Relaxed surfaces of NaAsGe2Cl14 (P-31c)

Miller indices refer to the conventional cell with roughly a = 6.6 Å, c = 29.9 Å. A slab's termination, or an adsorbate's site, needn't be the most stable one. Unless it was free, the lattice is the bulk crystal's, which may come from another functional.

A (0001) slab (2 As, 28 Cl, 4 Ge and 2 Na atoms), relaxed in r2SCAN+rVV10 with the first 22 atoms held:
36
Lattice="6.6603 0 0 -3.3302 5.768 0 0 0 41.1244" pbc="T T F"
Ge 3.33 1.923 12.422
Cl 2.161 0.294 13.142
Cl 5.325 1.725 13.142
Cl 2.504 3.75 13.142
Cl 0.895 2.227 16.312
Cl -1.849 3.88 16.312
Cl 0.954 5.43 16.312
Na 3.33 1.923 17.645
As 0 3.845 17.645
Cl -0.895 2.227 18.977
Cl 1.849 3.88 18.977
Cl -0.954 5.43 18.977
Cl 4.499 0.294 22.147
Cl 1.335 1.725 22.147
Cl 4.156 3.75 22.147
Ge 3.33 1.923 22.867
Cl 3.33 1.923 24.992
Cl 0 3.845 25.034
Ge 0 3.845 27.159
Cl -0.826 2.018 27.879
Cl 1.995 4.043 27.879
Cl -1.169 5.474 27.879
Cl 0.795 2.014 7.595
Cl -1.984 4.072 7.595
Cl 1.188 5.45 7.595
Ge 0 3.845 8.302
Cl 3.33 1.923 10.31
Cl 0 3.845 10.415
Cl 4.366 0.393 30.818
Cl 1.488 1.791 30.818
Cl 4.137 3.584 30.818
Na 0 3.845 31.963
As 3.33 1.923 32.148
Cl 2.497 0.276 33.455
Cl 5.173 2.024 33.455
Cl 2.321 3.468 33.455

A (0001) slab (2 As, 28 Cl, 4 Ge and 2 Na atoms), relaxed in r2SCAN+rVV10:
36
Lattice="6.6603 0 0 -3.3302 5.768 0 0 0 44.2528" pbc="T T F"
Cl 3.33 1.923 8.156
Ge 3.33 1.923 10.269
Cl 2.106 0.346 10.977
Cl 5.307 1.651 10.977
Cl 2.577 3.771 10.977
Cl 0.897 2.231 13.917
Cl -1.847 3.876 13.917
Cl 0.95 5.429 13.917
Na 3.33 1.923 15.225
As 0 3.845 15.237
Cl -0.91 2.24 16.559
Cl 1.845 3.86 16.559
Cl -0.935 5.436 16.559
Cl 4.63 0.41 19.452
Cl 1.371 1.553 19.452
Cl 3.99 3.804 19.452
Ge 3.33 1.923 20.165
Cl 0 3.845 21.973
Cl 3.33 1.923 22.279
Ge 0 3.845 24.087
Cl -0.66 1.964 24.801
Cl 1.96 4.215 24.801
Cl -1.3 5.358 24.801
Cl 4.265 0.332 27.694
Cl 1.485 1.908 27.694
Cl 4.24 3.528 27.694
As 3.33 1.923 29.015
Na 0 3.845 29.027
Cl 2.38 0.339 30.336
Cl 5.177 1.892 30.336
Cl 2.433 3.537 30.336
Cl 0.753 1.997 33.276
Cl -1.977 4.117 33.276
Cl 1.224 5.422 33.276
Ge 0 3.845 33.983
Cl 0 3.845 36.097

A (10-13) slab (6 As, 84 Cl, 12 Ge and 6 Na atoms), relaxed in r2SCAN+rVV10 with the first 42 atoms held:
108
Lattice="6.6603 0 0 3.3302 34.1785 0 0 0 29.7386" pbc="T T F"
Na 3.33 20.037 11.968
Cl 9.164 31.831 12.093
Cl 4.225 1.158 12.384
Cl 5.765 21.34 12.38
Cl 4.156 24.845 12.672
Na 6.66 2.461 12.797
Cl 5.834 14.159 13.087
Cl 6.66 10.78 13.222
Cl 4.285 17.743 13.243
Cl 2.435 3.456 13.733
Cl 1.169 7.168 13.672
Cl 1.481 0.321 13.81
Cl 6.66 27.383 14.051
Cl 5.491 30.661 14.087
Ge 6.66 12.613 14.298
Cl 7.995 23.819 14.418
As 3.33 1.487 14.455
Cl 8.141 16.958 14.58
Cl 2.376 20.041 14.592
Ge 3.33 24.541 14.612
Cl 1.995 13.133 14.833
Cl 4.665 6.444 14.905
Ge 6.66 29.215 15.127
Cl 7.615 33.715 15.147
Cl 5.18 2.619 15.159
As 3.33 18.09 15.284
Cl 8.656 29.936 15.32
Ge 6.66 6.965 15.441
Cl 4.499 23.095 15.652
Cl 3.33 26.373 15.688
Cl 5.18 19.256 15.929
Cl 4.225 16.121 16.005
Cl 5.491 12.409 16.067
Cl 2.376 1.834 16.496
Cl 6.66 8.797 16.517
Cl 0.826 5.419 16.652
Na 6.66 17.117 16.942
Cl 5.834 28.911 17.067
Cl 2.435 18.419 17.354
Cl 4.225 32.416 17.358
Cl 7.486 21.924 17.646
Na 6.66 33.719 17.771
Cl 1.362 4.612 7.603
Cl 7.653 27.446 7.949
Cl 7.675 20.515 8.384
Cl 5.37 3.039 8.496
Cl 3.481 13.754 8.497
Cl 2.553 17.089 8.475
Cl 5.431 6.25 8.637
Cl 4.564 10.104 8.863
Cl 3.4 30.435 9.05
Cl 9.252 33.803 9.3
As 6.723 4.593 9.43
Na 3.393 4.539 9.534
Ge 3.419 15.552 9.625
Cl 5.768 22.821 9.557
Cl 4.683 26.698 9.565
Cl 4.86 19.748 9.705
Ge 6.704 27.273 9.835
Cl 1.324 9.636 9.949
Cl 5.388 16.085 10.186
Cl 1.325 2.862 10.295
As 6.693 20.959 10.318
Ge 3.52 32.15 10.269
Cl 1.41 6.094 10.444
Ge 3.321 9.954 10.569
Cl 5.544 32.657 10.633
Cl 6.763 29.164 10.793
Cl 8.529 22.123 11.022
Cl 7.718 25.827 10.99
Cl 7.579 19.006 11.206
Cl 5.438 4.564 11.367
Cl 2.251 15.227 11.366
Cl 3.983 8.293 11.724
Cl 3.423 11.713 11.725
Cl 3.237 7.865 18.013
Cl 2.677 11.284 18.015
Cl 4.409 4.35 18.372
Cl 7.883 15.014 18.371
Cl 5.742 0.571 18.533
Cl 8.933 27.928 18.749
Cl 8.121 31.633 18.717
Cl 3.228 24.592 18.945
Cl 4.447 21.099 19.106
Ge 3.339 9.623 19.169
Cl 5.25 13.483 19.295
Cl 5.335 16.716 19.443
As 3.297 32.797 19.421
Ge 6.471 21.606 19.469
Cl 1.272 3.493 19.552
Cl 5.337 9.941 19.79
Ge 3.287 26.483 19.904
Cl 5.131 34.008 20.034
Ge 3.242 4.025 20.114
Na 3.268 15.038 20.204
Cl 5.307 27.058 20.174
Cl 4.222 30.934 20.182
As 6.598 14.984 20.308
Cl 7.399 19.953 20.439
Cl 6.591 23.321 20.689
Cl 2.096 9.473 20.876
Cl 7.889 13.327 21.101
Cl 3.18 5.824 21.241
Cl 7.95 16.539 21.243
Cl 4.108 2.489 21.264
Cl 8.976 33.241 21.355
Cl 8.998 26.31 21.789
Cl 5.298 14.965 22.136

A (10-10) slab (4 As, 56 Cl, 8 Ge and 4 Na atoms), relaxed in r2SCAN+rVV10 with the first 32 atoms held:
72
Lattice="6.6603 0 0 0 29.4744 0 0 0 25.7684" pbc="T T F"
Cl 2.504 2.866 10.866
Cl 4.156 11.871 10.866
Cl 4.811 6.036 10.996
As 0 7.369 10.962
Cl 1.849 8.701 10.996
Cl 0 14.758 10.962
Ge 0 16.883 10.962
Na 0 22.106 10.962
Ge 0 27.329 10.962
Cl 0 29.454 10.962
Cl 1.995 17.603 11.16
Cl 4.665 26.608 11.16
Cl 0.954 6.036 12.546
Cl 5.706 8.701 12.546
Cl 5.491 17.603 12.59
Cl 1.169 26.608 12.59
Cl 5.491 2.866 13.178
Cl 1.169 11.871 13.178
Cl 0.954 20.773 13.222
Cl 5.706 23.438 13.222
Cl 1.995 2.866 14.609
Cl 4.665 11.871 14.609
Cl 0 0.021 14.807
Ge 0 2.146 14.807
Na 0 7.369 14.807
Ge 0 12.591 14.807
Cl 0 14.716 14.807
Cl 4.811 20.773 14.773
As 0 22.106 14.807
Cl 1.849 23.438 14.773
Cl 2.504 17.603 14.903
Cl 4.156 26.608 14.903
Cl 2.59 3.392 7.48
Cl 4.07 11.345 7.48
Cl 4.313 20.834 7.669
Cl 2.348 23.378 7.669
Cl 3.307 0.244 8.753
Cl 3.353 14.493 8.753
Ge 3.494 2.316 9.083
Ge 3.166 12.421 9.083
Cl 5.533 2.877 9.173
Na 3.33 7.369 9.197
Cl 1.128 11.86 9.173
Cl 5.824 17.601 9.162
Cl 1.525 20.708 9.232
As 3.33 22.106 9.189
Cl 5.135 23.503 9.232
Cl 0.836 26.611 9.162
Cl 0.922 6.056 9.33
Cl 5.738 8.681 9.33
Cl 4.262 20.807 10.865
Cl 2.399 23.404 10.865
Cl 4.262 6.07 14.904
Cl 2.399 8.667 14.904
Cl 0.922 20.793 16.438
Cl 5.738 23.419 16.438
Cl 1.525 5.971 16.536
Cl 5.135 8.766 16.536
Cl 5.824 2.863 16.607
As 3.33 7.369 16.58
Cl 0.836 11.874 16.607
Cl 5.533 17.614 16.596
Na 3.33 22.106 16.571
Cl 1.128 26.597 16.596
Ge 3.494 17.054 16.685
Ge 3.166 27.158 16.685
Cl 3.307 14.981 17.015
Cl 3.353 29.231 17.015
Cl 4.313 6.096 18.1
Cl 2.348 8.641 18.1
Cl 2.59 18.129 18.288
Cl 4.07 26.082 18.288

A (0001) slab (4 As, 56 Cl, 8 Ge and 4 Na atoms), relaxed in r2SCAN+rVV10 with the first 38 atoms held:
72
Lattice="6.6603 0 0 -3.3302 5.768 0 0 0 73.7272" pbc="T T F"
Cl 3.33 1.923 22.106
Cl 0 3.845 22.147
Ge 0 3.845 24.272
Cl -0.826 2.018 24.992
Cl 1.995 4.043 24.992
Cl -1.169 5.474 24.992
Cl 4.285 0.338 28.162
Cl 1.481 1.888 28.162
Cl 4.225 3.541 28.162
As 3.33 1.923 29.495
Na 0 3.845 29.495
Cl 2.376 0.338 30.828
Cl 5.18 1.888 30.828
Cl 2.435 3.541 30.828
Cl 0.826 2.018 33.998
Cl -1.995 4.043 33.998
Cl 1.169 5.474 33.998
Ge 0 3.845 34.718
Cl 0 3.845 36.843
Cl 3.33 1.923 36.884
Ge 3.33 1.923 39.009
Cl 2.161 0.294 39.73
Cl 5.325 1.725 39.73
Cl 2.504 3.75 39.73
Cl 0.895 2.227 42.9
Cl -1.849 3.88 42.9
Cl 0.954 5.43 42.9
Na 3.33 1.923 44.232
As 0 3.845 44.232
Cl -0.895 2.227 45.565
Cl 1.849 3.88 45.565
Cl -0.954 5.43 45.565
Cl 4.499 0.294 48.735
Cl 1.335 1.725 48.735
Cl 4.156 3.75 48.735
Ge 3.33 1.923 49.455
Cl 3.33 1.923 51.58
Cl 0 3.845 51.622
Cl 3.33 1.923 7.98
Ge 3.33 1.923 10.093
Cl 2.103 0.348 10.8
Cl 5.307 1.648 10.8
Cl 2.58 3.772 10.8
Cl 0.913 2.24 13.737
Cl -1.847 3.857 13.737
Cl 0.933 5.439 13.737
Na 3.33 1.923 15.077
As 0 3.845 15.056
Cl -0.894 2.229 16.378
Cl 1.846 3.88 16.378
Cl -0.953 5.427 16.378
Cl 4.57 0.357 19.29
Cl 1.354 1.631 19.29
Cl 4.066 3.779 19.29
Ge 3.33 1.923 19.995
Ge 0 3.845 53.732
Cl -0.736 1.989 54.437
Cl 1.976 4.137 54.437
Cl -1.24 5.411 54.437
Cl 4.283 0.341 57.349
Cl 1.484 1.888 57.349
Cl 4.224 3.539 57.349
Na 0 3.845 58.65
As 3.33 1.923 58.671
Cl 2.397 0.329 59.99
Cl 5.177 1.911 59.99
Cl 2.417 3.528 59.99
Cl 0.751 1.996 62.927
Cl -1.977 4.12 62.927
Cl 1.227 5.42 62.927
Ge 0 3.845 63.634
Cl 0 3.845 65.747
